Relaxed structures from a DFT study of these cases:
- an O vacancy near the interface of amorphous SiO2 on amorphous InGaZnO4 (model 2)
- an O vacancy with added N near the interface of amorphous SiO2 on amorphous InGaZnO4 (model 2)

They can include metastable forms and reference structures, such as a clean host or a free molecule. Learned potentials proposed many of the starting structures, and made any amorphous part.

A periodic cell (Ga20In20NO149Si35Zn20, net moment 1 μB), relaxed in r2SCAN:
245
Lattice="11 0 0 0 11 0 0 0 26.7144" pbc="T T T"
O 3.468 9.034 0.14
In 0.034 9.134 0.104
O 7.369 1.65 0.23
Zn 9.29 1.275 0.271
N 7.322 3.161 0.359
In 8.688 6.282 0.353
Zn 10.767 3.68 0.699
O 6.668 6.922 0.82
O 6.74 9.608 0.914
O 9.812 10.583 1.011
Ga 2.649 10.564 1.129
Zn 2.591 7.542 1.218
Zn 6.152 0.599 1.33
O 9.729 7.867 1.378
Zn 2.441 2.589 1.746
O 3.9 6.26 1.692
O 4.364 0.064 1.767
O 1.48 9.241 1.819
O 9.725 2.494 1.945
O 1.112 4.112 2.064
O 1.726 0.89 2.187
O 9.064 5.324 2.153
In 8.385 9.297 2.335
Zn 10.66 0.707 2.515
In 7.862 3.405 2.486
Zn 10.648 6.697 2.639
In 5.641 6.651 2.668
O 3.737 3.403 2.818
O 1.488 6.889 2.948
O 6.599 1.829 3.186
In 2.803 5.224 3.198
Ga 4.631 10.243 3.432
O 7.456 7.597 3.471
O 8.982 10.848 3.549
O 6.698 4.999 3.627
Ga 1.705 8.627 3.65
O 3.602 8.742 3.697
In 10.991 3.551 3.754
O 6.439 10.142 3.755
Ga 8.418 5.905 3.94
Zn 4.832 2.372 3.981
Zn 1.973 0.824 4.322
O 0.211 1.61 4.303
O 9.087 4.047 4.417
O 3.923 0.602 4.475
Ga 7.379 0.652 4.472
O 4.408 6.221 4.452
O 9.992 6.723 4.523
O 0.964 10.016 4.636
O 1.547 4.599 5.051
Zn 10.111 0.085 5.185
Zn 6.912 8.63 5.153
Ga 5.707 5.087 5.348
Ga 3.736 7.695 5.495
O 4.561 3.579 5.567
O 1.819 7.762 5.553
O 8.657 1.347 5.659
O 5.062 8.984 5.982
Ga 2.76 3.581 6.123
O 6.669 6.689 6.104
O 8.34 9.56 6.097
O 6.211 0.943 6.2
In 0.272 6.29 6.158
O 2.386 1.752 6.288
In 9.058 3.239 6.444
O 7.027 4.191 6.425
In 4.33 0.049 6.508
Ga 1.109 9.449 6.481
O 10.997 10.935 6.957
O 4.013 6.643 7.058
O 9.552 5.275 7.163
Zn 7.892 0.372 7.304
Zn 6.168 2.647 7.293
Ga 7.732 5.761 7.336
O 2.717 9.856 7.26
Ga 0.906 1.452 7.426
O 10.916 2.996 7.442
Zn 5.604 7.717 7.513
O 10.886 8.282 7.45
Ga 9.068 8.81 7.58
O 2.831 4.08 7.881
O 8.054 2.247 8.146
O 1.087 6.061 8.213
Ga 2.988 5.912 8.371
O 8.193 7.384 8.352
O 4.453 0.596 8.578
Zn 0.025 4.468 8.72
O 8.387 10.101 8.787
Zn 3.359 2.472 8.855
O 5.418 3.031 9.022
O 1.686 1.397 9.098
O 7.181 5.23 9.084
O 5.428 8.713 9.072
Ga 0.675 7.792 9.239
In 3.554 9.695 9.174
O 2.588 7.732 9.56
Ga 8.6 2.68 9.832
O 4.156 5.712 9.833
Ga 8.712 6.157 9.819
Ga 5.652 4.616 9.936
O 0.514 9.555 10.031
Zn 9.849 10.554 10.017
O 9.964 1.488 10.174
O 9.48 4.366 10.176
O 10.327 7.053 10.24
In 7.052 8.942 10.301
In 5.263 1.308 10.448
Ga 0.699 1.974 10.515
O 3.677 2.619 10.842
O 1.033 3.801 10.822
O 7.356 2.138 11.124
Ga 3.697 7.072 11.129
O 3.509 10.589 11.062
O 7.884 7.111 11.186
O 6.105 10.599 11.344
O 8.745 9.735 11.53
Ga 2.736 3.905 11.643
In 1.579 10.107 11.734
O 5.896 4.719 11.772
Zn 10.566 4.657 11.922
O 5.297 7.839 11.883
O 0.908 1.09 12.101
O 2.966 5.676 12.233
In 9.664 7.936 12.246
O 2.707 8.262 12.287
In 7.659 0.394 12.441
Zn 6.915 3.369 12.69
In 6.69 6.4 12.773
In 4.413 9.633 12.758
O 10.769 6.284 12.863
Zn 1.466 7.019 13.14
O 0.29 9.068 13.288
O 2.606 3.392 13.419
O 6.178 1.814 13.509
O 8.077 4.723 13.545
O 10.345 3.455 13.632
O 8.162 7.579 13.84
O 2.431 10.496 13.803
O 8.982 0.743 13.883
In 0.963 2.087 13.888
In 3.481 5.054 14.241
O 5.585 10.45 14.232
O 5.287 6.196 14.424
Si 1.126 9.848 14.473
Si 9.173 4.09 14.588
Si 5.611 0.969 14.78
O 0.164 0.055 15.023
O 2.166 6.469 15.049
Si 9.524 10.99 15.17
O 4.16 1.517 15.278
Si 8.157 8.113 15.363
O 8.943 9.509 15.358
O 8.293 3.033 15.458
O 4.016 8.209 15.623
O 1.635 2.456 15.744
Si 5.296 7.218 15.714
O 1.423 8.888 15.734
O 9.841 5.014 15.77
O 6.594 8.136 15.817
Si 2.502 7.733 16.015
O 6.601 1.138 16.074
Si 3.157 2.401 16.159
O 3.87 3.974 16.164
O 9.195 0.796 16.529
Si 7.982 1.858 16.513
O 8.868 7.251 16.517
O 5.101 6.209 16.972
Si 9.362 5.836 17.082
Si 4.622 4.743 17.434
O 2.491 7.45 17.595
O 3.145 1.967 17.709
O 5.861 3.871 17.923
O 8.171 5.083 17.887
O 7.955 2.434 18.029
O 10.496 6.141 18.2
O 0.698 0.838 18.442
Si 7.366 3.844 18.523
O 3.577 4.864 18.637
Si 1.994 1.795 18.821
Si 2.511 7.93 19.132
O 1.39 3.216 19.3
O 2.905 9.483 19.324
O 9.806 9.818 19.273
Si 10.809 0.085 19.582
Si 10.813 6.561 19.734
O 1.074 7.561 19.752
O 2.843 1.072 20.011
O 3.59 7.101 19.988
O 7.356 3.917 20.146
Si 3.755 5.513 20.116
O 9.905 1.145 20.436
O 9.655 7.446 20.475
Si 2.508 10.562 20.477
O 0.106 5.183 20.56
Si 9.269 9.016 20.617
O 0.914 10.483 20.615
Si 1.253 4.034 20.688
O 5.244 5.336 20.652
O 2.647 4.795 21.042
O 7.679 9.079 20.988
Si 6.332 4.371 21.312
O 0.98 2.918 21.823
Si 9.431 0.576 21.89
O 9.821 9.955 21.881
O 3.152 10.267 21.902
O 5.56 3.119 21.969
O 7.811 0.534 22.055
O 5.646 9.941 22.339
Si 7.236 10.008 22.271
O 7.03 5.219 22.49
O 10.117 1.49 23.03
Si 4.307 10.568 22.968
Si 0.493 2.337 23.237
O 4.55 1.123 23.251
Si 5.038 2.625 23.407
O 9.33 4.745 23.599
Si 7.955 5.572 23.733
O 8.471 7.094 23.704
O 7.807 9.566 23.729
O 3.767 3.489 23.976
O 1.492 1.37 24.078
O 0.445 3.601 24.236
O 0.629 6.184 24.207
O 3.89 9.928 24.371
O 6.255 2.788 24.488
Si 10.63 4.94 24.535
Si 8.755 8.504 24.482
O 3.044 7.465 24.695
O 10.223 8.933 24.885
O 7.214 5.168 25.184
Si 1.825 6.552 25.261
Si 3.927 8.672 25.365
Si 3.422 3.838 25.528
O 5.494 8.237 25.498
Si 1.409 1.437 25.713
O 2.458 5.106 25.71
Si 6.409 3.789 25.768
O 8.047 8.126 25.926
O 10.14 5.039 26.102
O 2.63 2.528 26.235
O 4.864 4.12 26.227
O 0.006 2.019 26.286
O 1.675 10.954 26.278
O 1.184 7.286 26.544
Si 6.589 8.31 26.667

A periodic cell (Ga20In20NO149Si35Zn20, charge +3), relaxed in r2SCAN:
245
Lattice="11 0 0 0 11 0 0 0 26.7144" pbc="T T T"
In 0.076 9.127 0.087
Zn 9.401 1.234 0.249
O 7.303 1.72 0.206
O 3.465 9.043 0.163
In 8.715 6.316 0.326
N 7.153 3.03 0.361
Zn 10.792 3.692 0.709
O 6.698 6.957 0.834
O 6.813 9.635 0.928
O 9.811 10.563 1.019
Zn 2.618 7.544 1.223
Ga 2.647 10.555 1.152
O 9.765 7.854 1.392
Zn 6.215 0.439 1.615
Zn 2.449 2.575 1.735
O 3.932 6.252 1.684
O 4.341 0.039 1.834
O 9.642 2.465 1.838
O 1.462 9.24 1.841
O 1.095 4.101 2.103
O 9.036 5.308 2.123
O 1.717 0.891 2.214
In 8.446 9.26 2.35
Zn 10.663 0.715 2.528
In 7.923 3.393 2.617
Zn 10.696 6.639 2.592
In 5.67 6.635 2.655
O 3.739 3.391 2.818
O 1.517 6.871 2.941
O 6.614 1.807 3.179
In 2.838 5.226 3.19
O 7.473 7.603 3.482
Ga 4.576 10.212 3.502
O 6.731 4.996 3.635
O 8.97 10.844 3.556
Ga 1.669 8.612 3.661
O 3.564 8.712 3.721
O 6.414 10.169 3.71
In 0.072 3.585 3.85
Ga 8.443 5.926 3.923
Zn 4.802 2.35 4.001
O 0.174 1.614 4.283
Zn 1.953 0.828 4.351
O 9.125 4.029 4.405
O 4.432 6.219 4.435
O 3.912 0.598 4.526
Ga 7.371 0.624 4.526
O 10.038 6.689 4.478
O 0.941 10.016 4.646
O 1.573 4.623 5.063
Zn 10.1 0.064 5.198
Zn 6.917 8.621 5.163
Ga 5.708 5.096 5.356
Ga 3.722 7.687 5.485
O 4.563 3.583 5.571
O 1.799 7.759 5.558
O 8.668 1.354 5.677
O 5.066 8.988 5.944
Ga 2.768 3.6 6.147
O 6.662 6.696 6.096
O 8.35 9.565 6.08
O 6.225 0.939 6.194
In 0.245 6.328 6.198
O 2.343 1.787 6.257
O 7.033 4.191 6.405
In 4.356 0.026 6.542
In 9.058 3.257 6.473
Ga 1.108 9.461 6.496
O 4.012 6.635 7.033
O 0.001 10.955 6.957
O 9.536 5.3 7.088
Zn 7.919 0.393 7.346
Zn 6.166 2.66 7.285
Ga 7.734 5.777 7.326
O 2.728 9.853 7.261
Ga 0.894 1.479 7.427
O 10.916 3.032 7.449
O 10.875 8.294 7.443
Zn 5.59 7.718 7.509
Ga 9.051 8.821 7.594
O 2.823 4.099 7.901
O 8.019 2.265 8.156
O 1.075 6.062 8.209
O 8.19 7.38 8.344
Ga 2.983 5.955 8.379
O 4.451 0.623 8.582
Zn 0.126 4.431 8.815
O 8.378 10.109 8.783
Zn 3.378 2.486 8.859
O 5.386 3.057 8.997
O 5.429 8.763 9.027
O 1.71 1.431 9.079
O 7.19 5.214 9.057
In 3.539 9.705 9.195
Ga 0.667 7.809 9.25
O 2.579 7.731 9.531
O 4.18 5.749 9.811
Ga 8.708 6.145 9.824
Ga 8.592 2.672 9.855
Ga 5.659 4.64 9.934
O 0.501 9.572 10.022
O 9.98 1.488 10.105
Zn 9.808 10.551 10.063
O 9.477 4.358 10.174
O 10.312 7.065 10.227
In 6.995 8.913 10.349
In 5.271 1.312 10.477
Ga 0.703 1.958 10.509
O 3.695 2.648 10.824
O 1.03 3.805 10.764
O 7.335 2.114 11.114
Ga 3.713 7.064 11.141
O 3.49 10.6 11.064
O 7.874 7.093 11.18
O 6.072 10.594 11.337
O 8.7 9.726 11.535
Ga 2.719 3.917 11.638
In 1.561 10.104 11.738
O 5.911 4.717 11.752
Zn 10.533 4.605 11.941
O 5.314 7.862 11.857
O 0.903 1.093 12.091
O 2.978 5.67 12.227
In 9.639 7.946 12.26
O 2.71 8.257 12.257
In 7.571 0.351 12.523
Zn 6.928 3.369 12.692
O 10.803 6.288 12.763
In 6.694 6.385 12.789
In 4.38 9.628 12.792
Zn 1.479 7.026 13.159
O 0.296 9.042 13.273
O 2.578 3.381 13.39
O 6.132 1.845 13.496
O 8.102 4.722 13.503
O 10.355 3.466 13.626
O 8.997 0.761 13.839
O 8.179 7.554 13.832
O 2.429 10.471 13.787
In 0.946 2.069 13.903
O 5.636 10.48 14.18
In 3.463 5.023 14.264
O 5.267 6.183 14.393
Si 1.119 9.835 14.471
Si 9.173 4.099 14.587
Si 5.597 0.992 14.784
O 0.16 0.058 14.983
O 2.151 6.47 15.022
Si 9.513 0.003 15.141
O 4.133 1.49 15.279
O 8.922 9.523 15.291
O 8.289 3.037 15.433
Si 8.155 8.116 15.354
O 4.004 8.204 15.57
O 1.635 2.472 15.735
O 9.829 5.048 15.746
Si 5.284 7.21 15.688
O 1.408 8.878 15.725
O 6.582 8.129 15.765
Si 2.498 7.729 16.006
O 6.6 1.159 16.057
Si 3.149 2.388 16.177
O 3.867 3.96 16.162
O 9.192 0.804 16.497
Si 7.983 1.871 16.507
O 8.873 7.281 16.515
O 5.085 6.204 16.939
Si 9.356 5.856 17.078
Si 4.62 4.742 17.434
O 2.505 7.443 17.577
O 3.132 1.956 17.72
O 5.862 3.869 17.91
O 8.153 5.099 17.855
O 7.969 2.45 18.015
O 10.486 6.141 18.198
O 0.687 0.846 18.456
Si 7.368 3.856 18.508
O 3.582 4.872 18.638
Si 1.987 1.795 18.844
Si 2.504 7.939 19.115
O 1.394 3.223 19.312
O 2.891 9.495 19.291
O 9.787 9.832 19.285
Si 10.802 0.089 19.595
Si 10.808 6.57 19.73
O 1.063 7.576 19.723
O 2.834 1.07 20.033
O 3.58 7.118 19.98
O 7.358 3.933 20.131
Si 3.755 5.533 20.114
O 9.91 1.151 20.464
O 9.65 7.45 20.482
Si 2.499 10.549 20.467
O 0.113 5.199 20.566
Si 9.262 9.019 20.624
O 0.906 10.474 20.622
Si 1.26 4.053 20.69
O 5.25 5.376 20.65
O 2.659 4.805 21.048
O 7.673 9.082 21.01
Si 6.322 4.382 21.281
O 0.987 2.945 21.842
Si 9.436 0.574 21.909
O 5.522 3.132 21.921
O 9.815 9.95 21.901
O 3.151 10.217 21.886
O 7.816 0.541 22.097
Si 7.239 10.013 22.286
O 5.652 9.943 22.39
O 7.027 5.187 22.499
Si 4.284 10.552 22.956
O 10.133 1.48 23.06
O 4.488 1.123 23.22
Si 0.508 2.331 23.235
Si 4.992 2.613 23.336
O 9.364 4.723 23.581
Si 7.999 5.558 23.687
O 8.507 7.076 23.725
O 7.815 9.557 23.75
O 3.764 3.498 23.979
O 1.516 1.362 24.081
O 0.643 6.173 24.243
O 0.467 3.578 24.274
O 6.236 2.772 24.417
O 3.861 9.939 24.381
Si 10.65 4.92 24.534
Si 8.782 8.506 24.47
O 3.068 7.452 24.743
O 10.247 8.929 24.901
O 7.272 5.12 25.18
Si 1.843 6.54 25.287
Si 3.928 8.693 25.377
Si 3.414 3.823 25.525
O 5.505 8.287 25.529
Si 6.362 3.809 25.634
Si 1.438 1.422 25.703
O 2.468 5.091 25.757
O 8.074 8.123 25.931
O 10.111 5.01 26.103
O 4.881 4.113 26.226
O 0.048 2.026 26.304
O 2.656 2.508 26.257
O 1.661 10.943 26.306
O 1.192 7.263 26.578
Si 6.62 8.341 26.667

A periodic cell (Ga20In20NO149Si35Zn20, charge -1), relaxed in r2SCAN:
245
Lattice="11 0 0 0 11 0 0 0 26.7144" pbc="T T T"
Zn 9.278 1.115 0.124
O 3.484 8.989 0.125
In 10.943 8.986 0.141
N 7.539 4.211 0.203
O 7.422 1.294 0.473
Zn 10.83 3.615 0.604
In 8.623 5.973 0.577
O 6.598 6.814 0.843
O 6.747 9.404 0.808
Zn 6.011 0.213 0.858
O 9.863 10.519 1.039
Ga 2.62 10.531 1.082
Zn 2.589 7.515 1.214
O 9.597 7.8 1.377
O 4.343 0.031 1.695
Zn 2.459 2.587 1.79
In 7.563 2.951 1.816
O 3.856 6.237 1.763
O 1.463 9.216 1.788
O 9.675 2.507 1.866
O 1.126 4.064 2.036
O 1.737 0.871 2.152
In 8.321 9.316 2.322
O 9.386 5.306 2.445
Zn 10.663 0.713 2.451
In 5.649 6.586 2.691
Zn 10.594 6.861 2.771
O 3.696 3.415 2.925
O 1.449 6.929 2.988
In 2.724 5.233 3.25
O 6.639 2.059 3.41
Ga 4.635 10.312 3.398
In 10.698 3.601 3.509
O 7.424 7.643 3.462
O 8.975 10.873 3.545
Ga 1.712 8.679 3.641
O 6.759 5.07 3.743
O 3.6 8.807 3.693
O 6.439 10.226 3.72
Ga 8.466 5.873 4.041
Zn 4.864 2.454 4.067
O 0.191 1.712 4.194
Zn 1.957 0.926 4.282
Ga 7.416 0.728 4.447
O 3.913 0.656 4.453
O 4.402 6.248 4.483
O 0.977 10.087 4.61
O 9.888 7.011 4.669
O 9.439 4.392 4.884
Zn 10.155 0.212 5.13
O 1.581 4.717 5.113
Zn 6.904 8.668 5.106
Ga 5.742 5.139 5.37
Ga 3.717 7.729 5.48
O 1.8 7.819 5.559
O 8.678 1.407 5.678
O 4.585 3.638 5.673
O 5.05 9.024 5.965
Ga 2.75 3.661 6.134
In 0.207 6.252 6.118
O 8.251 9.612 6.135
O 6.201 0.987 6.207
O 6.672 6.744 6.167
O 2.365 1.826 6.263
Ga 1.091 9.479 6.446
In 4.332 0.071 6.471
O 7.055 4.242 6.485
In 9.077 3.269 6.578
O 0 10.99 6.918
O 3.997 6.71 7.071
O 2.695 9.922 7.244
Zn 7.876 0.396 7.275
Zn 6.136 2.695 7.262
Ga 0.922 1.485 7.423
Ga 7.709 5.807 7.394
O 9.541 5.372 7.46
Zn 5.595 7.781 7.497
O 10.866 8.345 7.468
O 10.914 3.01 7.579
Ga 9.05 8.849 7.564
O 2.809 4.102 7.917
O 8.03 2.254 8.19
O 1.098 6.113 8.178
Ga 2.984 5.942 8.355
O 8.14 7.49 8.438
O 4.45 0.62 8.555
Zn 3.363 2.485 8.845
Zn 0.067 4.529 8.786
O 8.403 10.16 8.787
O 5.417 3.049 9.023
O 1.703 1.379 9.097
O 7.16 5.279 9.132
O 5.412 8.741 9.075
In 3.544 9.722 9.138
Ga 0.671 7.815 9.202
O 2.588 7.765 9.561
O 4.136 5.713 9.833
Ga 8.756 6.151 9.794
Ga 8.605 2.687 9.858
Ga 5.639 4.627 9.944
O 0.515 9.564 10.036
Zn 9.864 10.571 10.006
O 9.963 1.497 10.223
O 10.371 7.032 10.242
In 7.108 8.917 10.216
O 9.458 4.361 10.253
In 5.277 1.309 10.416
Ga 0.707 1.986 10.489
O 3.682 2.613 10.841
O 1.04 3.817 10.799
O 3.52 10.597 11.036
O 7.344 2.131 11.127
Ga 3.691 7.082 11.108
O 7.919 7.099 11.184
O 6.121 10.58 11.293
O 8.762 9.717 11.511
Ga 2.746 3.916 11.621
In 1.597 10.113 11.717
O 5.865 4.706 11.788
Zn 10.562 4.659 11.933
O 5.302 7.815 11.858
O 0.936 1.097 12.073
O 2.954 5.688 12.222
In 9.677 7.923 12.23
O 2.724 8.272 12.284
In 7.663 0.37 12.4
Zn 6.904 3.357 12.689
In 6.7 6.393 12.74
In 4.449 9.621 12.692
O 10.783 6.281 12.881
Zn 1.475 7.034 13.139
O 0.313 9.053 13.277
O 2.611 3.402 13.401
O 6.166 1.788 13.482
O 8.084 4.707 13.527
O 10.357 3.436 13.613
O 8.982 0.7 13.846
O 8.167 7.556 13.826
O 2.444 10.509 13.778
In 0.982 2.077 13.857
In 3.486 5.067 14.217
O 5.585 10.418 14.196
O 5.298 6.197 14.403
Si 1.152 9.846 14.452
Si 9.179 4.064 14.563
Si 5.605 0.935 14.746
O 0.177 0.047 14.987
O 2.19 6.48 15.065
Si 9.541 10.954 15.128
O 4.161 1.486 15.264
Si 8.177 8.082 15.347
O 8.979 9.469 15.333
O 8.289 2.987 15.398
O 4.045 8.216 15.62
O 1.632 2.43 15.718
Si 5.312 7.211 15.698
O 1.455 8.903 15.724
O 9.847 4.967 15.762
O 6.618 8.115 15.818
O 6.609 1.082 16.029
Si 2.532 7.75 16.023
Si 3.154 2.38 16.131
O 3.859 3.955 16.117
Si 7.99 1.807 16.449
O 9.209 0.757 16.483
O 8.892 7.216 16.494
O 5.098 6.189 16.944
Si 9.369 5.8 17.069
Si 4.618 4.716 17.386
O 2.527 7.507 17.608
O 3.135 1.947 17.682
O 5.86 3.825 17.826
O 8.163 5.045 17.846
O 7.965 2.385 17.954
O 10.492 6.115 18.195
O 0.704 0.791 18.448
Si 7.359 3.783 18.443
O 3.564 4.833 18.581
Si 1.991 1.769 18.803
Si 2.539 7.922 19.167
O 1.369 3.188 19.268
O 9.825 9.789 19.311
O 2.96 9.457 19.438
Si 10.826 0.056 19.61
Si 10.819 6.546 19.727
O 1.086 7.542 19.741
O 2.856 1.071 19.992
O 7.339 3.77 20.048
O 3.605 7.041 19.985
Si 3.76 5.448 20.074
O 9.921 1.12 20.453
O 0.114 5.166 20.543
O 9.668 7.426 20.474
Si 2.535 10.583 20.536
O 5.252 5.224 20.561
O 0.94 10.477 20.646
Si 1.244 4.003 20.662
Si 9.28 8.99 20.66
O 2.654 4.738 21.002
O 7.694 9.062 21.032
Si 6.426 4.372 21.234
O 0.957 2.898 21.794
Si 9.444 0.557 21.911
O 9.838 9.935 21.915
O 3.161 10.408 21.988
O 7.826 0.521 22.061
O 5.751 3.211 22.11
O 7.314 5.391 22.081
O 5.641 9.947 22.294
Si 7.235 10.005 22.304
O 10.128 1.472 23.046
Si 4.375 10.633 23.014
Si 0.482 2.361 23.233
O 4.742 1.16 23.32
O 8.543 7.241 23.439
Si 5.18 2.682 23.52
Si 7.919 5.752 23.517
O 9.221 4.832 23.755
O 7.748 9.613 23.8
O 1.536 1.442 24.05
O 3.833 3.494 23.989
O 0.369 3.643 24.187
O 0.58 6.232 24.166
O 3.996 9.964 24.414
Si 8.724 8.494 24.466
Si 10.593 4.99 24.574
O 2.975 7.538 24.61
O 6.316 2.885 24.661
O 6.802 5.454 24.666
O 10.154 9.002 24.922
Si 1.795 6.586 25.2
Si 3.931 8.65 25.341
Si 3.442 3.892 25.52
O 5.458 8.1 25.451
O 2.452 5.149 25.612
Si 1.459 1.456 25.686
Si 6.417 4.187 25.692
O 8.024 7.866 25.82
O 0.005 1.944 26.236
O 2.62 2.598 26.233
O 4.846 4.238 26.248
O 10.302 5.086 26.169
O 1.791 10.986 26.206
O 1.2 7.288 26.523
Si 6.596 8.092 26.586

A periodic cell (Ga20In20NO149Si35Zn20, net moment 1 μB), relaxed in r2SCAN:
245
Lattice="11 0 0 0 11 0 0 0 26.7144" pbc="T T T"
O 6.989 1.393 0.092
In 8.417 5.745 0.092
In 0.003 9.049 0.076
Zn 9.036 1.154 0.216
O 3.538 9.073 0.154
Zn 10.736 3.519 0.621
N 7.252 3.917 0.563
O 6.727 6.884 0.75
O 6.812 9.458 0.927
Zn 5.915 0.142 1.003
O 9.756 10.563 1.006
Ga 2.555 10.535 1.114
Zn 2.674 7.579 1.244
O 9.758 7.843 1.32
Zn 2.364 2.562 1.738
O 3.976 6.265 1.698
O 4.242 0.063 1.807
O 9.51 2.423 1.763
O 1.46 9.187 1.821
O 1.027 4.073 2.02
O 9.129 5.354 2.126
O 1.634 0.862 2.16
In 8.508 9.242 2.288
Zn 10.559 0.754 2.45
Zn 10.719 6.573 2.367
In 7.869 3.443 2.628
In 5.734 6.688 2.611
O 3.561 3.35 2.95
O 1.5 6.845 2.948
In 2.854 5.26 3.195
O 6.595 1.993 3.403
O 7.48 7.657 3.47
Ga 4.564 10.276 3.48
Ga 1.633 8.602 3.647
O 8.935 10.838 3.554
O 6.759 5.096 3.67
O 3.537 8.768 3.72
In 0.058 3.643 3.802
Ga 8.505 6 3.847
O 6.363 10.191 3.773
Zn 4.811 2.406 4.033
O 0.154 1.661 4.233
Zn 1.911 0.845 4.273
O 9.14 4.073 4.419
O 4.439 6.274 4.427
O 3.854 0.639 4.503
Ga 7.356 0.666 4.463
O 10.072 6.755 4.456
O 0.917 10.03 4.623
O 1.543 4.656 5.082
Zn 6.881 8.686 5.131
Zn 10.09 0.116 5.155
Ga 5.727 5.157 5.345
Ga 3.716 7.729 5.467
O 4.558 3.66 5.601
O 1.79 7.794 5.553
O 8.634 1.353 5.672
O 5.027 9.023 5.982
Ga 2.759 3.631 6.141
In 0.246 6.348 6.14
O 6.644 6.744 6.143
O 8.302 9.581 6.112
O 6.176 0.968 6.25
O 2.349 1.814 6.281
In 9.031 3.258 6.429
O 7.035 4.233 6.422
In 4.301 0.082 6.522
Ga 1.085 9.492 6.468
O 10.981 10.982 6.935
O 3.972 6.68 7.038
O 9.547 5.316 7.14
Zn 7.863 0.398 7.308
Zn 6.15 2.693 7.276
Ga 7.731 5.803 7.335
O 2.684 9.898 7.27
Ga 0.886 1.493 7.422
O 10.886 3.03 7.428
Zn 5.562 7.755 7.505
O 10.866 8.33 7.45
Ga 9.045 8.846 7.586
O 2.8 4.121 7.904
O 8.04 2.282 8.146
O 1.063 6.104 8.19
Ga 2.966 5.959 8.369
O 8.199 7.412 8.369
O 4.416 0.628 8.593
Zn 10.998 4.512 8.683
O 8.37 10.133 8.797
Zn 3.337 2.509 8.867
O 5.399 3.071 9.009
O 1.663 1.437 9.094
O 7.185 5.253 9.08
O 5.41 8.742 9.068
Ga 0.657 7.825 9.231
In 3.534 9.722 9.178
O 2.569 7.754 9.551
Ga 8.597 2.708 9.824
O 4.16 5.758 9.817
Ga 8.711 6.182 9.824
Ga 5.648 4.651 9.926
O 0.498 9.583 10.035
Zn 9.831 10.583 10.029
O 9.957 1.516 10.181
O 9.488 4.392 10.161
O 10.328 7.074 10.244
In 7.036 8.957 10.302
In 5.272 1.347 10.432
Ga 0.691 2 10.524
O 3.681 2.641 10.848
O 1.04 3.82 10.836
O 7.349 2.163 11.109
Ga 3.697 7.09 11.132
O 3.492 10.6 11.065
O 7.879 7.132 11.187
O 6.096 10.631 11.318
O 8.731 9.748 11.531
Ga 2.739 3.921 11.659
In 1.567 10.122 11.74
O 5.899 4.746 11.758
Zn 10.578 4.682 11.917
O 5.3 7.869 11.874
O 0.913 1.109 12.104
O 2.981 5.691 12.239
In 9.661 7.955 12.252
O 2.704 8.273 12.278
In 7.637 0.408 12.444
Zn 6.923 3.397 12.678
In 6.689 6.421 12.774
In 4.399 9.652 12.76
O 10.776 6.307 12.859
Zn 1.469 7.041 13.162
O 0.302 9.076 13.297
O 2.606 3.416 13.43
O 6.188 1.841 13.492
O 8.086 4.745 13.528
O 10.349 3.474 13.612
O 8.166 7.59 13.836
O 2.448 10.496 13.801
O 9 0.741 13.851
In 0.959 2.109 13.893
O 5.612 10.476 14.197
In 3.479 5.077 14.26
O 5.29 6.218 14.417
Si 1.142 9.859 14.482
Si 9.18 4.109 14.575
Si 5.621 0.993 14.763
O 0.178 0.074 15.006
O 2.175 6.499 15.066
Si 9.535 10.998 15.148
O 4.166 1.536 15.242
O 8.965 9.513 15.339
O 8.301 3.041 15.43
Si 8.172 8.12 15.362
O 4.03 8.234 15.613
O 1.647 2.473 15.741
Si 5.306 7.238 15.713
O 1.438 8.911 15.75
O 9.855 5.028 15.751
O 6.606 8.152 15.81
Si 2.523 7.76 16.04
O 6.611 1.154 16.053
Si 3.172 2.414 16.145
O 3.883 3.988 16.159
O 9.204 0.806 16.499
Si 7.995 1.871 16.495
O 8.882 7.255 16.51
O 5.103 6.225 16.962
Si 9.396 5.845 17.078
Si 4.653 4.748 17.431
O 2.544 7.489 17.618
O 3.182 1.951 17.681
O 5.914 3.885 17.867
O 8.22 5.085 17.891
O 7.985 2.438 18.006
O 10.551 6.158 18.169
O 0.754 0.79 18.41
Si 7.401 3.845 18.515
O 3.634 4.842 18.653
Si 2.03 1.771 18.795
Si 2.566 7.918 19.177
O 1.417 3.191 19.265
O 9.861 9.78 19.258
O 2.977 9.46 19.409
Si 10.854 0.056 19.559
Si 10.854 6.548 19.72
O 1.12 7.543 19.766
O 2.894 1.072 19.982
O 3.636 7.057 20.01
O 7.377 3.886 20.125
Si 3.805 5.468 20.148
O 9.931 1.142 20.353
O 9.688 7.428 20.443
O 0.145 5.154 20.515
Si 2.554 10.584 20.51
Si 9.294 8.994 20.61
O 0.957 10.497 20.619
Si 1.279 3.996 20.664
O 5.279 5.284 20.706
O 2.676 4.741 21.039
O 7.704 9.056 20.975
Si 6.498 4.472 21.358
Si 9.401 0.6 21.797
O 1.004 2.865 21.786
O 9.828 9.987 21.84
O 7.779 0.548 21.904
O 3.186 10.394 21.955
O 5.836 3.275 22.215
O 7.359 5.478 22.248
Si 7.252 10.021 22.233
O 5.662 9.883 22.323
O 10.046 1.533 22.943
Si 4.386 10.596 22.995
Si 0.474 2.273 23.184
O 4.788 1.126 23.285
O 9.635 4.997 23.404
O 8.832 7.416 23.367
Si 8.274 5.89 23.516
Si 5.255 2.633 23.558
O 7.851 9.739 23.722
O 1.387 1.216 24.028
O 3.923 3.384 24.157
O 0.499 3.496 24.224
O 0.953 6.03 24.28
Si 8.883 8.672 24.393
O 3.913 9.933 24.381
Si 10.798 4.909 24.498
O 6.415 2.752 24.695
O 3.228 7.372 24.811
O 10.317 9.187 24.849
O 7.561 5.648 24.913
Si 2.064 6.401 25.397
Si 4.018 8.677 25.384
O 5.597 8.325 25.47
Si 1.208 1.272 25.655
Si 3.443 3.537 25.693
O 8.178 8.18 25.799
O 2.76 4.981 25.915
O 10.265 4.919 26.05
O 10.787 1.842 26.185
O 2.372 2.378 26.244
Si 6.333 2.832 26.314
O 1.542 10.819 26.271
O 4.75 3.17 26.635
O 1.314 7.171 26.602
Si 6.758 8.234 26.56
